Relaxed structures: GaSb/In0.625Al0.1875Ga0.1875As on GaSb(001)

Each layer is strained to the substrate's lattice, and an alloy is one quasirandom cell.

Bulk In0.625Al0.1875Ga0.1875As, strained in its (001) plane (3 Al, 16 As, 3 Ga and 10 In atoms), relaxed in r2SCAN+rVV10:
32
Lattice="8.6394 0 0 0 8.6394 0 0 0 11.4256" pbc="T T T"
Ga 4.357 4.357 0.728
In 8.6 4.355 0.707
Al 4.353 8.61 0.729
In 8.598 8.601 0.707
As 2.265 8.628 2.049
As 2.266 4.332 2.055
As 6.37 4.417 2.173
As 6.364 8.537 2.169
In 2.247 2.16 3.571
In 6.413 2.158 3.574
In 2.232 6.48 3.568
Al 6.408 6.479 3.571
As 8.539 6.477 4.85
As 0 2.159 4.968
As 4.42 6.484 5.082
As 4.344 2.16 5.201
Ga 4.355 4.36 6.442
In 8.604 4.358 6.419
Al 4.35 8.606 6.441
In 8.601 8.599 6.42
As 2.265 4.331 7.769
As 2.264 8.628 7.764
As 6.371 4.415 7.882
As 6.365 8.539 7.877
In 2.243 2.16 9.284
In 6.411 2.158 9.287
In 2.225 6.48 9.281
Ga 6.399 6.478 9.283
As 8.533 6.477 10.569
As 8.637 2.16 10.682
As 4.411 6.484 10.797
As 4.34 2.161 10.911

A superlattice of the two layers (5 Al, 24 As, 28 Ga, 15 In and 24 Sb atoms), relaxed in r2SCAN:
96
Lattice="8.6394 0 0 0 8.6394 0 0 0 35.4848" pbc="T T T"
Ga 4.336 4.333 0.82
Ga 8.625 4.33 0.763
Ga 4.336 8.623 0.821
Ga 8.625 8.628 0.763
Sb 6.495 0.001 2.331
Sb 2.146 4.339 2.295
Sb 6.495 4.316 2.33
Sb 2.147 8.618 2.296
Ga 2.152 2.159 3.805
Ga 6.49 2.159 3.847
Ga 2.151 6.478 3.84
Ga 6.492 6.478 3.845
Sb 4.311 2.159 5.347
Sb 0.011 2.159 5.363
Sb 0.003 6.478 5.375
Sb 4.32 6.479 5.357
Ga 0.003 0.002 6.891
Ga 4.317 0.001 6.882
Ga 0.003 4.316 6.891
Ga 4.317 4.317 6.883
Sb 6.48 0.001 8.41
Sb 2.16 4.319 8.414
Sb 6.48 4.317 8.41
Sb 2.16 8.638 8.413
Ga 2.157 2.159 9.937
Ga 6.483 2.159 9.937
Ga 2.157 6.479 9.939
Ga 6.483 6.479 9.939
Sb 4.319 2.159 11.45
Sb 0.001 2.159 11.47
Sb 0.002 6.48 11.475
Sb 4.318 6.479 11.457
Ga 0.002 0.003 13.007
Ga 4.317 0.003 12.975
Ga 0.002 4.316 13.004
Ga 4.317 4.315 12.974
Sb 2.18 0.011 14.524
Sb 6.46 0.003 14.51
Sb 2.178 4.309 14.52
Sb 6.461 4.317 14.507
Ga 6.44 2.163 16.04
Ga 2.199 6.477 16.03
Ga 6.442 6.477 16.028
Ga 2.201 2.163 16.078
Sb 8.62 2.162 17.508
Sb 0.001 6.478 17.468
Sb 4.32 6.484 17.612
Sb 4.343 2.162 17.655
Ga 4.339 4.342 19.171
In 8.612 4.339 19.225
Al 4.335 8.624 19.203
In 8.609 8.621 19.221
As 2.271 0.012 20.565
As 2.279 4.311 20.56
As 6.351 4.42 20.644
As 6.353 8.537 20.649
In 2.254 2.164 22.1
In 6.403 2.163 22.066
In 2.238 6.477 22.055
Al 6.4 6.477 22.058
As 8.538 6.478 23.332
As 8.629 2.162 23.465
As 4.42 6.485 23.577
As 4.353 2.16 23.714
Ga 4.356 4.363 24.947
In 8.599 4.362 24.913
Al 4.351 8.604 24.944
In 8.596 8.598 24.912
As 2.262 4.331 26.267
As 2.262 8.629 26.259
As 6.372 4.417 26.385
As 6.365 8.539 26.378
In 2.248 2.159 27.785
In 6.409 2.157 27.79
In 2.231 6.482 27.779
Ga 6.399 6.48 27.784
As 8.536 6.478 29.055
As 8.638 2.161 29.174
As 4.416 6.486 29.305
As 4.342 2.161 29.424
In 8.599 4.36 30.616
In 8.596 8.599 30.615
Ga 4.361 4.361 30.672
Al 4.357 8.608 30.671
As 2.25 4.343 31.974
As 2.249 8.614 31.967
As 6.39 4.421 32.111
As 6.384 8.535 32.105
In 2.201 2.157 33.459
In 6.448 2.157 33.504
In 2.194 6.481 33.506
Al 6.446 6.481 33.516
As 8.544 6.477 34.888
As 0.013 2.159 34.956
As 4.313 2.158 35.038
As 4.418 6.479 34.966
